Relaxed structures: Fm-3m Rh(111) on Pnma NiGe(001)

12 cells of Rh(111) on 4 of NiGe(001), with [10-1] along [100]; the film is strained by −0.9% and −1.7% in the plane and +0.9% along its normal. The learned potential PET-MAD placed the film on the substrate, for up to three pairs of terminations. DFT then relaxed up to 6 Å on each side of the interface, with the rest of the substrate held and the rest of the film rigid, and the same atoms of each slab alone.

The interface (Ge32Ni32Rh72), relaxed in r2SCAN+rVV10:
136
Lattice="0 5.3152 0 -13.7029 0 0 0 0 38.4" pbc="T T F"
Ge -12.842 1.619 7.679
Ge -9.416 1.619 7.679
Ge -5.99 1.619 7.679
Ge -2.564 1.619 7.679
Ni -11.131 0.124 8.229
Ni -7.705 0.124 8.229
Ni -4.279 0.124 8.229
Ni -0.854 0.124 8.229
Ni -11.131 2.711 8.809
Ni -7.705 2.711 8.809
Ni -4.279 2.711 8.809
Ni -0.854 2.711 8.809
Ge -12.843 4.287 9.332
Ge -9.418 4.287 9.332
Ge -5.992 4.287 9.332
Ge -2.566 4.287 9.332
Ge -11.13 1.052 10.437
Ge -7.705 1.052 10.437
Ge -4.279 1.052 10.437
Ge -0.853 1.052 10.437
Ni -12.845 2.647 11.008
Ni -9.419 2.647 11.008
Ni -5.994 2.647 11.008
Ni -2.568 2.647 11.008
Ni -12.844 5.281 11.657
Ni -9.418 5.281 11.657
Ni -5.992 5.281 11.657
Ni -2.566 5.281 11.657
Ge -11.133 3.677 12.29
Ge -7.707 3.677 12.29
Ge -4.281 3.677 12.29
Ge -0.856 3.677 12.29
Ge -12.803 1.644 13.267
Ge -9.407 1.629 13.291
Ge -6.004 1.631 13.289
Ge -2.607 1.641 13.267
Ni -0.849 0.052 13.839
Ni -11.106 0.02 13.948
Ni -4.309 0.021 13.944
Ni -7.704 0.012 13.97
Ni -7.705 2.685 14.548
Ni -0.858 2.719 14.473
Ni -11.105 2.677 14.565
Ni -4.304 2.677 14.559
Ge -12.858 4.311 15.164
Ge -2.552 4.323 15.154
Ge -9.406 4.286 15.267
Ge -6.003 4.286 15.265
Ge -0.843 1.092 16.038
Ge -11.148 0.927 16.262
Ge -4.268 0.928 16.259
Ge -7.705 1.187 16.328
Ni -12.672 2.596 16.699
Ni -2.726 2.591 16.664
Ni -5.765 2.65 16.925
Ni -9.658 2.655 16.931
Ni -2.235 5.303 17.45
Ni -9.34 0.031 17.543
Ni -13.179 5.292 17.46
Ni -6.066 0.024 17.555
Ge -0.862 3.146 17.858
Ge -7.709 3.651 17.868
Ge -4.074 3.991 17.925
Ge -11.327 4.012 17.956
Rh -0.84 1.329 19.607
Rh -7.684 0.044 19.732
Rh -9.966 1.343 19.747
Rh -5.402 1.339 19.748
Rh -12.269 2.629 19.745
Rh -3.105 2.643 19.737
Rh -3.133 0.033 19.843
Rh -9.893 3.983 19.827
Rh -5.452 3.994 19.836
Rh -12.249 0.049 19.856
Rh -7.684 2.603 19.941
Rh -0.837 4.089 19.941
Rh -9.204 0.026 21.987
Rh -4.653 0.015 22.005
Rh -6.895 1.318 22.047
Rh -2.335 1.347 22.002
Rh -11.484 1.356 22.011
Rh -9.219 2.662 22.037
Rh -4.631 2.667 21.984
Rh -0.07 2.682 22.002
Rh -11.488 3.993 22.008
Rh -2.369 3.995 22.023
Rh -0.053 0.05 22.059
Rh -6.931 3.998 22.052
Rh -10.735 0.022 24.199
Rh -6.164 0.006 24.231
Rh -1.595 0.017 24.206
Rh -8.443 1.34 24.206
Rh -3.879 1.34 24.191
Rh -13.011 1.359 24.218
Rh -10.729 2.678 24.215
Rh -6.159 2.672 24.203
Rh -1.6 2.678 24.199
Rh -13.013 4.002 24.203
Rh -8.46 4.004 24.205
Rh -3.882 4.005 24.198
Rh -12.261 0.017 26.417
Rh -7.693 0.017 26.417
Rh -3.126 0.017 26.417
Rh -9.977 1.346 26.417
Rh -5.409 1.346 26.417
Rh -0.842 1.346 26.417
Rh -12.261 2.675 26.417
Rh -7.693 2.675 26.417
Rh -3.126 2.675 26.417
Rh -9.977 4.004 26.417
Rh -5.409 4.004 26.417
Rh -0.842 4.004 26.417
Rh -9.223 0.011 28.595
Rh -4.655 0.011 28.595
Rh -0.088 0.011 28.595
Rh -11.507 1.339 28.595
Rh -6.939 1.339 28.595
Rh -2.371 1.339 28.595
Rh -9.223 2.668 28.595
Rh -4.655 2.668 28.595
Rh -0.088 2.668 28.595
Rh -11.507 3.997 28.595
Rh -6.939 3.997 28.595
Rh -2.371 3.997 28.595
Rh -10.747 0.013 30.756
Rh -6.179 0.013 30.756
Rh -1.612 0.013 30.756
Rh -13.031 1.342 30.756
Rh -8.463 1.342 30.756
Rh -3.896 1.342 30.756
Rh -10.747 2.671 30.756
Rh -6.179 2.671 30.756
Rh -1.612 2.671 30.756
Rh -13.031 4 30.756
Rh -8.463 4 30.756
Rh -3.896 4 30.756

The strained slab of Fm-3m Rh(111) alone (Rh72), relaxed in r2SCAN+rVV10:
72
Lattice="0 5.3152 0 -13.7029 0 0 0 0 24" pbc="T T F"
Rh -12.234 0.023 6.553
Rh -7.666 0.022 6.553
Rh -3.1 0.022 6.553
Rh -9.952 1.349 6.553
Rh -5.383 1.351 6.553
Rh -0.815 1.35 6.553
Rh -12.235 2.68 6.554
Rh -7.667 2.679 6.553
Rh -3.099 2.679 6.553
Rh -9.951 4.008 6.553
Rh -5.383 4.009 6.553
Rh -0.815 4.009 6.553
Rh -9.198 0.022 8.714
Rh -4.63 0.023 8.715
Rh -0.062 0.023 8.714
Rh -11.482 1.352 8.715
Rh -6.914 1.351 8.714
Rh -2.346 1.352 8.714
Rh -9.198 2.68 8.713
Rh -4.63 2.68 8.714
Rh -0.062 2.68 8.714
Rh -11.481 4.009 8.714
Rh -6.914 4.009 8.714
Rh -2.346 4.009 8.714
Rh -10.726 0.025 10.895
Rh -6.158 0.025 10.894
Rh -1.591 0.025 10.894
Rh -13.01 1.354 10.894
Rh -8.441 1.353 10.893
Rh -3.874 1.354 10.893
Rh -10.725 2.682 10.893
Rh -6.158 2.682 10.894
Rh -1.59 2.683 10.894
Rh -13.009 4.011 10.894
Rh -8.442 4.011 10.893
Rh -3.874 4.011 10.894
Rh -12.253 0.027 13.108
Rh -7.685 0.027 13.108
Rh -3.118 0.027 13.108
Rh -9.969 1.356 13.108
Rh -5.401 1.356 13.108
Rh -0.834 1.356 13.108
Rh -12.253 2.685 13.108
Rh -7.685 2.685 13.108
Rh -3.118 2.685 13.108
Rh -9.969 4.013 13.108
Rh -5.401 4.013 13.108
Rh -0.834 4.013 13.108
Rh -9.215 0.02 15.286
Rh -4.647 0.02 15.286
Rh -0.08 0.02 15.286
Rh -11.499 1.349 15.286
Rh -6.931 1.349 15.286
Rh -2.363 1.349 15.286
Rh -9.215 2.678 15.286
Rh -4.647 2.678 15.286
Rh -0.08 2.678 15.286
Rh -11.499 4.007 15.286
Rh -6.931 4.007 15.286
Rh -2.363 4.007 15.286
Rh -10.739 0.023 17.448
Rh -6.171 0.023 17.448
Rh -1.604 0.023 17.448
Rh -13.023 1.352 17.448
Rh -8.455 1.352 17.448
Rh -3.888 1.352 17.448
Rh -10.739 2.681 17.448
Rh -6.171 2.681 17.448
Rh -1.604 2.681 17.448
Rh -13.023 4.01 17.448
Rh -8.455 4.01 17.448
Rh -3.888 4.01 17.448
